Relaxed structures from a DFT study of CH2CHCCH adsorbed on Al/Rh-terminated RhAl(110)

They can include metastable forms and reference structures, such as a clean host or a free molecule. Learned potentials proposed many of the starting structures, and made any amorphous part.

A slab (Al32C4H4Rh32), relaxed in rev-vdW-DF2 with the first 32 atoms held:
72
Lattice="10.3569 0 0 -3.4523 9.7646 0 0 0 25" pbc="T T F"
Rh 0.863 1.221 6
Al 3.452 1.221 6
Rh 6.042 1.221 6
Al 8.631 1.221 6
Al 0 3.662 6
Rh 2.589 3.662 6
Al 5.178 3.662 6
Rh 7.768 3.662 6
Rh -0.863 6.103 6
Al 1.726 6.103 6
Rh 4.315 6.103 6
Al 6.905 6.103 6
Al -1.726 8.544 6
Rh 0.863 8.544 6
Al 3.452 8.544 6
Rh 6.042 8.544 6
Al 0 0 8.114
Rh 2.589 0 8.114
Al 5.178 0 8.114
Rh 7.768 0 8.114
Rh -0.863 2.441 8.114
Al 1.726 2.441 8.114
Rh 4.315 2.441 8.114
Al 6.905 2.441 8.114
Al -1.726 4.882 8.114
Rh 0.863 4.882 8.114
Al 3.452 4.882 8.114
Rh 6.042 4.882 8.114
Rh -2.589 7.324 8.114
Al 0 7.324 8.114
Rh 2.589 7.324 8.114
Al 5.179 7.324 8.114
Rh 0.864 1.22 10.187
Al 3.455 1.228 10.242
Rh 6.042 1.22 10.189
Al 8.628 1.213 10.243
Al -0.003 3.659 10.243
Rh 2.568 3.677 10.209
Al 5.173 3.657 10.243
Rh 7.768 3.661 10.192
Rh -0.863 6.103 10.196
Al 1.727 6.106 10.243
Rh 4.316 6.102 10.187
Rh 0.863 8.544 10.191
Al 3.458 8.549 10.243
Rh 6.064 8.528 10.205
Al 6.907 6.101 10.251
Al -1.724 8.542 10.251
Rh 2.594 0.019 12.244
Rh 9.492 2.425 12.243
Rh 6.025 4.871 12.244
Rh 2.604 7.331 12.243
Rh 4.314 2.442 12.253
Rh 0.859 4.886 12.283
Rh -2.587 7.321 12.305
Rh 4.319 9.762 12.253
Al 5.191 0.014 12.449
Al 1.732 2.447 12.441
Al 6.895 2.425 12.449
Al 8.591 4.837 12.41
Al 3.449 4.875 12.441
Al 5.179 7.327 12.429
Al 0.028 7.376 12.411
Al 6.902 9.762 12.43
C -0.304 5.706 13.845
C -1.457 6.519 13.958
H 0.144 5.389 14.799
H 6.733 8.012 14.992
C -1.892 6.822 15.328
C 7.407 7.549 15.715
H -1.256 6.383 16.11
H 7.191 7.697 16.773

A slab (Al32C4H4Rh32), relaxed in rev-vdW-DF2 with the first 32 atoms held:
72
Lattice="10.3569 0 0 -3.4523 9.7646 0 0 0 25" pbc="T T F"
Rh 0.863 1.221 6
Al 3.452 1.221 6
Rh 6.042 1.221 6
Al 8.631 1.221 6
Al 0 3.662 6
Rh 2.589 3.662 6
Al 5.178 3.662 6
Rh 7.768 3.662 6
Rh -0.863 6.103 6
Al 1.726 6.103 6
Rh 4.315 6.103 6
Al 6.905 6.103 6
Al -1.726 8.544 6
Rh 0.863 8.544 6
Al 3.452 8.544 6
Rh 6.042 8.544 6
Al 0 0 8.114
Rh 2.589 0 8.114
Al 5.178 0 8.114
Rh 7.768 0 8.114
Rh -0.863 2.441 8.114
Al 1.726 2.441 8.114
Rh 4.315 2.441 8.114
Al 6.905 2.441 8.114
Al -1.726 4.882 8.114
Rh 0.863 4.882 8.114
Al 3.452 4.882 8.114
Rh 6.042 4.882 8.114
Rh -2.589 7.324 8.114
Al 0 7.324 8.114
Rh 2.589 7.324 8.114
Al 5.179 7.324 8.114
Rh 0.84 1.23 10.196
Al 3.459 1.224 10.242
Rh 6.05 1.216 10.19
Al -0.007 3.65 10.247
Rh 7.778 3.638 10.183
Rh 2.558 3.688 10.216
Al 5.168 3.656 10.232
Rh -0.847 6.092 10.198
Al 1.736 6.12 10.245
Rh 4.308 6.111 10.184
Al 6.895 6.111 10.248
Al -1.723 8.545 10.246
Rh 0.865 8.544 10.187
Rh 6.066 8.534 10.217
Al 8.63 1.208 10.272
Al 3.461 8.552 10.25
Rh 2.6 0.004 12.241
Rh 4.33 2.448 12.25
Rh 5.994 4.864 12.228
Rh 7.774 0.004 12.271
Rh 0.828 4.859 12.332
Al 8.5 4.863 12.278
Rh 2.593 7.332 12.254
Rh -2.588 7.351 12.317
Al 1.797 2.402 12.385
Al 6.908 2.429 12.45
Rh -0.797 2.502 12.39
Al 5.175 7.321 12.44
Al 0.023 7.37 12.416
Al -0.003 0.028 12.46
Al 5.187 0.02 12.455
Al 3.446 4.882 12.452
C -0.402 5.569 13.853
C -1.523 6.372 13.893
C -0.489 3.165 14.501
C 0.242 4.45 14.456
H 8.843 3.266 14.884
H -2.031 6.456 14.865
H 0.053 2.387 15.05
H 1.139 4.593 15.066

A slab (Al32C4H4Rh32), relaxed in rev-vdW-DF2 with the first 32 atoms held:
72
Lattice="10.3569 0 0 -3.4523 9.7646 0 0 0 25" pbc="T T F"
Rh 0.863 1.221 6
Al 3.452 1.221 6
Rh 6.042 1.221 6
Al 8.631 1.221 6
Al 0 3.662 6
Rh 2.589 3.662 6
Al 5.178 3.662 6
Rh 7.768 3.662 6
Rh -0.863 6.103 6
Al 1.726 6.103 6
Rh 4.315 6.103 6
Al 6.905 6.103 6
Al -1.726 8.544 6
Rh 0.863 8.544 6
Al 3.452 8.544 6
Rh 6.042 8.544 6
Al 0 0 8.114
Rh 2.589 0 8.114
Al 5.178 0 8.114
Rh 7.768 0 8.114
Rh -0.863 2.441 8.114
Al 1.726 2.441 8.114
Rh 4.315 2.441 8.114
Al 6.905 2.441 8.114
Al -1.726 4.882 8.114
Rh 0.863 4.882 8.114
Al 3.452 4.882 8.114
Rh 6.042 4.882 8.114
Rh -2.589 7.324 8.114
Al 0 7.324 8.114
Rh 2.589 7.324 8.114
Al 5.179 7.324 8.114
Rh 0.851 1.231 10.18
Al 3.452 1.219 10.228
Rh 6.052 1.21 10.18
Rh 2.568 3.674 10.213
Al 5.191 3.652 10.238
Rh 7.781 3.655 10.18
Rh -0.842 6.087 10.212
Al 1.728 6.101 10.229
Rh 4.295 6.118 10.215
Al 6.906 6.104 10.227
Rh 0.891 8.528 10.219
Al -1.74 8.554 10.239
Rh 6.027 8.554 10.178
Al 8.63 1.222 10.251
Al -0.003 3.656 10.26
Al 3.456 8.549 10.264
Rh 2.581 0.033 12.233
Rh 4.321 2.409 12.231
Rh 6.069 4.89 12.23
Rh 7.73 7.321 12.232
Rh 7.761 0 12.268
Rh -0.862 2.449 12.268
Rh 0.918 4.946 12.344
Al 1.731 2.446 12.436
Al 6.897 2.449 12.421
Al 3.563 4.793 12.412
Al -1.721 4.895 12.441
Rh 2.543 7.241 12.366
Al 5.173 7.33 12.413
Al -0.132 7.413 12.386
Al -3.445 9.761 12.431
Al 1.719 9.755 12.444
C 1.109 6.491 13.846
C 2.28 5.769 13.949
H 0.562 6.848 14.733
H 4.857 5.96 15.036
C 2.869 5.199 15.163
C 4.133 5.354 15.585
H 2.18 4.569 15.739
H 4.475 4.88 16.505

A slab (Al32C4H4Rh32), relaxed in rev-vdW-DF2 with the first 32 atoms held:
72
Lattice="10.3569 0 0 -3.4523 9.7646 0 0 0 25" pbc="T T F"
Rh 0.863 1.221 6
Al 3.452 1.221 6
Rh 6.042 1.221 6
Al 8.631 1.221 6
Al 0 3.662 6
Rh 2.589 3.662 6
Al 5.178 3.662 6
Rh 7.768 3.662 6
Rh -0.863 6.103 6
Al 1.726 6.103 6
Rh 4.315 6.103 6
Al 6.905 6.103 6
Al -1.726 8.544 6
Rh 0.863 8.544 6
Al 3.452 8.544 6
Rh 6.042 8.544 6
Al 0 0 8.114
Rh 2.589 0 8.114
Al 5.178 0 8.114
Rh 7.768 0 8.114
Rh -0.863 2.441 8.114
Al 1.726 2.441 8.114
Rh 4.315 2.441 8.114
Al 6.905 2.441 8.114
Al -1.726 4.882 8.114
Rh 0.863 4.882 8.114
Al 3.452 4.882 8.114
Rh 6.042 4.882 8.114
Rh -2.589 7.324 8.114
Al 0 7.324 8.114
Rh 2.589 7.324 8.114
Al 5.179 7.324 8.114
Rh 0.862 1.221 10.187
Al 3.454 1.228 10.243
Rh 6.04 1.221 10.19
Al 8.627 1.213 10.242
Al -0.001 3.662 10.248
Rh 2.569 3.676 10.207
Al 5.172 3.658 10.243
Rh 7.767 3.662 10.19
Rh -0.862 6.102 10.197
Al 1.726 6.106 10.248
Rh 4.315 6.104 10.187
Al 6.903 6.101 10.245
Al -1.725 8.545 10.245
Rh 0.862 8.544 10.192
Al 3.458 8.549 10.243
Rh 6.062 8.53 10.208
Rh 2.59 0.019 12.243
Rh 9.488 2.425 12.241
Rh 6.026 4.875 12.243
Rh 2.605 7.333 12.244
Rh 7.768 0.001 12.253
Rh 4.312 2.443 12.254
Rh 0.868 4.887 12.298
Rh 7.765 7.322 12.288
Al 1.73 2.445 12.438
Al 6.892 2.428 12.45
Al 8.594 4.834 12.399
Al 3.455 4.878 12.438
Al 5.178 7.331 12.445
Al 0.036 7.377 12.411
Al 6.897 9.76 12.443
Al 5.188 0.014 12.45
C -0.263 5.71 13.903
C -1.432 6.493 13.854
H -1.84 6.793 14.829
C 0.283 5.28 15.199
H 1.353 5.451 15.352
H -1.499 4.43 15.997
C -0.443 4.666 16.146
H 0.011 4.346 17.084
